Relaxed surfaces of NaFSr6O6 (R-3)

Miller indices refer to the conventional cell with roughly a = 9.6 Å, c = 8.9 Å. A slab's termination, or an adsorbate's site, needn't be the most stable one. Unless it was free, the lattice is the bulk crystal's, which may come from another functional.

A (3-2-12) slab (4 F, 4 Na, 24 O and 24 Sr atoms), relaxed in r2SCAN:
56
Lattice="8.1315 0 0 -1.5808 11.3499 0 0 0 23.3232" pbc="T T F"
Sr 7.211 5.623 7.673
Sr 5.742 0.966 7.826
Sr 0.877 2.481 7.849
Sr 2.425 7.101 7.783
F 3.29 9.735 7.834
O 6.51 11.341 7.82
O 3.252 1.49 7.903
O 6.582 3.251 7.908
O 1.454 4.916 7.935
O 4.911 6.597 7.924
O 0.019 8.101 7.9
Sr 5.808 8.921 7.924
Sr 0.708 10.589 7.87
Na 4.128 4.016 7.992
O 2.459 7.307 10.213
Na 8.116 0.043 10.3
O 5.628 0.822 10.321
Sr 3.227 1.617 10.288
F 7.313 5.69 10.329
O 0.934 10.509 10.345
O 0.857 2.51 10.361
Sr 6.492 3.146 10.36
Sr 1.733 4.851 10.402
Sr 4.781 6.49 10.383
Sr 0.104 8.183 10.402
O 5.72 8.83 10.372
O 4.082 4.044 10.463
Sr 3.325 9.741 10.462
Sr 5.835 0.814 12.941
Sr 0.752 2.453 12.921
O 6.535 3.26 12.86
Sr 5.71 8.913 12.861
Sr 0.8 10.471 12.921
F 3.304 1.615 12.994
Sr 4.124 4.159 12.963
O 1.628 4.795 12.963
Sr -0.742 5.688 13.035
O 4.988 6.482 13.002
Na 2.5 7.261 13.024
O -0.03 8.146 12.978
O 3.315 9.824 12.951
O -1.554 11.347 13.11
Na 6.488 3.289 15.331
O 5.705 0.708 15.399
O 1.031 2.388 15.388
O 4.035 4.054 15.415
O -0.767 5.814 15.42
Sr 3.228 9.734 15.399
O 0.885 10.553 15.424
Sr 0.06 0.203 15.54
Sr 1.608 4.824 15.474
Sr 4.875 6.338 15.498
O 2.526 7.314 15.503
Sr 0.196 8.065 15.454
F 5.746 8.919 15.489
Sr 3.405 1.681 15.65
